Relaxed surfaces of As2TeSe2 (C2/m)

Miller indices refer to the conventional cell with roughly a = 14.8 Å, b = 3.9 Å, c = 9.7 Å, beta = 94.9°. A slab's termination, or an adsorbate's site, needn't be the most stable one. Unless it was free, the lattice is the bulk crystal's, which may come from another functional.

A (100) slab (8 As, 8 Se and 4 Te atoms), relaxed in r2SCAN:
20
Lattice="3.8453 0 0 0 9.701 0 0 0 28.1687" pbc="T T F"
Te 0 6.412 7.156
As 1.923 5.111 8.493
Se 1.923 9.638 8.801
As 0 8.063 9.741
Se 0 2.83 10.193
Se 1.923 6.274 10.593
As 1.923 1.061 11.041
Se 0 9.18 11.986
As 0 4.004 12.3
Te 1.923 2.682 13.63
Te 1.923 7.019 14.538
As 0 5.697 15.869
Se 0 0.521 16.182
As 1.923 8.64 17.128
Se 1.923 3.427 17.575
Se 0 6.871 17.976
As 0 1.638 18.428
Se 1.923 0.063 19.368
As 1.923 4.59 19.675
Te 0 3.289 21.012

A (401) slab (16 As, 16 Se and 8 Te atoms), relaxed in r2SCAN:
40
Lattice="3.8453 0 0 -1.9227 21.2827 0 0 0 28.4326" pbc="T T F"
Te 0 3.579 7.172
Se 1.923 7.189 7.602
Se 0 10.384 7.922
As 1.923 2.83 8.878
As 0 6.036 9.035
As 1.923 9.012 9.292
As 0 12.155 9.521
Se 1.923 4.647 10.449
Te 1.923 15.81 10.54
Se 0 7.847 10.748
Se 0 19.394 10.966
Te 1.923 11.407 11.223
Se 0 1.295 11.266
As 0 15.033 12.244
As 1.923 18.244 12.391
As 0 21.228 12.679
As 0 3.137 12.826
Se 0 16.852 13.812
Te 1.923 6.733 13.897
Se 1.923 20.067 14.114
Se 0 10.31 14.318
Te 1.923 2.362 14.535
Se 1.923 13.526 14.621
As 0 5.958 15.607
As 1.923 9.15 15.754
As 0 12.133 16.041
As 1.923 15.345 16.189
Se 0 7.8 17.166
Te 0 18.971 17.21
Se 1.923 10.984 17.467
Se 0 1.248 17.684
Te 0 14.568 17.893
Se 1.923 4.448 17.983
As 1.923 18.223 18.912
As 1.923 0.084 19.141
As 0 3.059 19.398
As 1.923 6.265 19.555
Se 1.923 19.994 20.511
Se 1.923 1.906 20.831
Te 0 5.516 21.261

A (201) slab (12 As, 12 Se and 6 Te atoms), relaxed in r2SCAN:
30
Lattice="3.8453 0 0 -1.9227 12.6461 0 0 0 29.588" pbc="T T F"
Se 0 0.05 7.193
Se -0.001 9.526 7.711
Te 1.923 5.94 8.22
As -0.001 2.173 8.282
As 0 11.727 8.871
As 1.923 8.785 9.392
Te 1.921 1.886 10.12
As 0 5.64 10.063
Se 1.923 10.98 10.578
Se 0 7.8 11.115
Se 1.923 4.82 12.799
Se 0 1.639 13.374
As 1.922 7 13.841
Te 0.001 10.738 13.898
As 0 3.874 14.519
As 1.923 0.907 15.069
Te -0.001 6.69 15.69
As 1.923 10.428 15.747
Se 1.923 3.142 16.214
Se 1.922 12.608 16.789
Se 0 9.628 18.473
Se 1.923 6.448 19.01
Te 0.001 2.895 19.468
As 0 11.788 19.525
As 1.923 8.643 20.196
As 0 5.701 20.717
As 1.923 2.608 21.306
Te 1.922 11.488 21.368
Se 0.001 7.902 21.877
Se 1.923 4.732 22.395

A (40-1) slab (12 As, 12 Se and 6 Te atoms), relaxed in r2SCAN:
30
Lattice="3.8453 0 0 1.9227 20.2521 0 0 0 29.5622" pbc="T T F"
Te 3.845 8.776 7.095
As 1.923 7.065 7.808
Se 1.923 11.01 9.895
Se 1.923 7.207 10.171
As 3.845 9.179 10.152
Te 3.845 17.513 10.677
As 1.923 15.827 11.474
Se 3.845 13.102 12.259
As 1.923 11.161 12.385
Se 3.845 9.319 12.631
Se 1.923 19.958 13.391
As 3.845 18.144 13.687
Se 1.923 16.179 13.849
Te 1.923 6.336 14.147
As 3.845 13.426 14.653
As 3.845 4.633 14.909
Te 1.923 11.723 15.415
Se 1.923 1.88 15.713
As 1.923 20.167 15.875
Se 3.845 18.353 16.172
Se 3.845 8.74 16.931
As 1.923 6.898 17.178
Se 3.845 4.957 17.303
As 1.923 2.232 18.088
Te 3.845 0.546 18.885
As 3.845 8.88 19.411
Se 1.923 10.852 19.391
Se 1.923 7.049 19.667
As 1.923 10.994 21.754
Te 3.845 9.283 22.467
